Relaxed structures: Amm2 KNbO3(010) on Fd-3m Si(110)

1 cell of KNbO3(010) on 1 of Si(110), with [100] along [1-10]; the film is strained by −3.2% and −4.7% in the plane and +3.3% along its normal. The learned potential PET-MAD placed the film on the substrate, for up to three pairs of terminations. DFT then relaxed up to 6 Å on each side of the interface, with the rest of the substrate held and the rest of the film rigid, and the same atoms of each slab alone.

The interface (2 H, 7 K, 7 Nb, 21 O and 24 Si atoms), relaxed in r2SCAN+rVV10:
61
Lattice="3.8403 0 0 0 5.431 0 0 0 57.6" pbc="T T F"
H 0.008 2.223 6.736
H 1.932 4.58 6.736
Si 1.927 0.02 7.951
Si 0.008 1.355 7.952
Si 0.006 2.723 9.852
Si 1.927 4.077 9.851
Si 1.922 0.004 11.766
Si 0.004 1.359 11.764
Si 0 2.716 13.679
Si 1.92 4.073 13.679
Si 1.92 0 15.599
Si 0 1.358 15.599
Si 0 2.716 17.519
Si 1.92 4.073 17.519
Si 1.92 0 19.439
Si 0 1.358 19.439
Si 0 2.716 21.36
Si 1.92 4.073 21.36
Si 1.92 0 23.28
Si 0 1.358 23.28
Si 3.839 2.708 25.225
Si 1.919 4.067 25.185
Si 3.837 1.334 27.144
Si 1.917 5.405 27.117
Si 1.916 4.077 28.999
Si 3.835 2.741 29.057
O 3.833 1.906 30.51
O 1.912 0.496 31.879
K 1.912 3.326 32.033
Nb 3.832 0.737 32.081
O 3.832 1.967 33.42
O 3.832 4.686 33.365
O 1.912 3.32 34.808
K 1.912 0.702 34.945
Nb 3.832 3.49 34.971
O 3.832 4.785 36.309
O 3.832 2.078 36.406
O 1.912 0.569 37.861
Nb 3.831 0.825 37.862
K 1.911 3.429 37.862
O 3.832 1.996 39.314
O 3.831 4.714 39.35
K 1.911 0.714 40.798
O 1.912 3.284 40.797
Nb 3.831 3.54 40.799
O 3.831 1.999 42.286
O 3.832 4.711 42.25
O 1.912 0.569 43.733
Nb 3.831 0.825 43.735
K 1.911 3.429 43.735
O 3.832 1.996 45.187
O 3.831 4.714 45.223
K 1.911 0.697 46.637
O 1.911 3.281 46.648
Nb 3.829 3.533 46.672
O 3.832 1.962 48.092
O 3.832 4.634 48.17
Nb 3.833 0.874 49.558
O 1.913 0.432 49.726
K 1.914 3.392 49.828
O 3.834 2.039 50.889

The strained slab of Amm2 KNbO3(010) alone (7 K, 7 Nb and 21 O atoms), relaxed in r2SCAN+rVV10:
35
Lattice="3.8403 0 0 0 5.431 0 0 0 33.6" pbc="T T F"
O 3.831 2.085 6.732
O 1.911 0.441 7.843
K 1.911 3.408 7.803
Nb 3.832 0.894 8.036
O 3.831 4.641 9.416
O 3.831 1.959 9.524
O 1.911 3.3 10.945
Nb 3.831 3.546 10.925
K 1.911 0.719 10.962
O 3.831 4.773 12.34
O 3.831 2.049 12.445
O 1.911 0.58 13.863
Nb 3.83 0.837 13.865
K 1.91 3.441 13.864
O 3.831 2.007 15.316
O 3.83 4.726 15.352
K 1.91 0.725 16.801
O 1.911 3.296 16.799
Nb 3.83 3.552 16.801
O 3.83 2.01 18.288
O 3.831 4.723 18.253
O 1.911 0.58 19.736
Nb 3.83 0.837 19.738
K 1.91 3.441 19.737
O 3.831 2.007 21.189
O 3.83 4.726 21.225
K 1.91 0.709 22.64
O 1.91 3.292 22.65
Nb 3.828 3.544 22.674
O 3.83 1.974 24.094
O 3.831 4.646 24.172
Nb 3.831 0.886 25.56
O 1.912 0.444 25.728
K 1.913 3.404 25.83
O 3.833 2.051 26.892
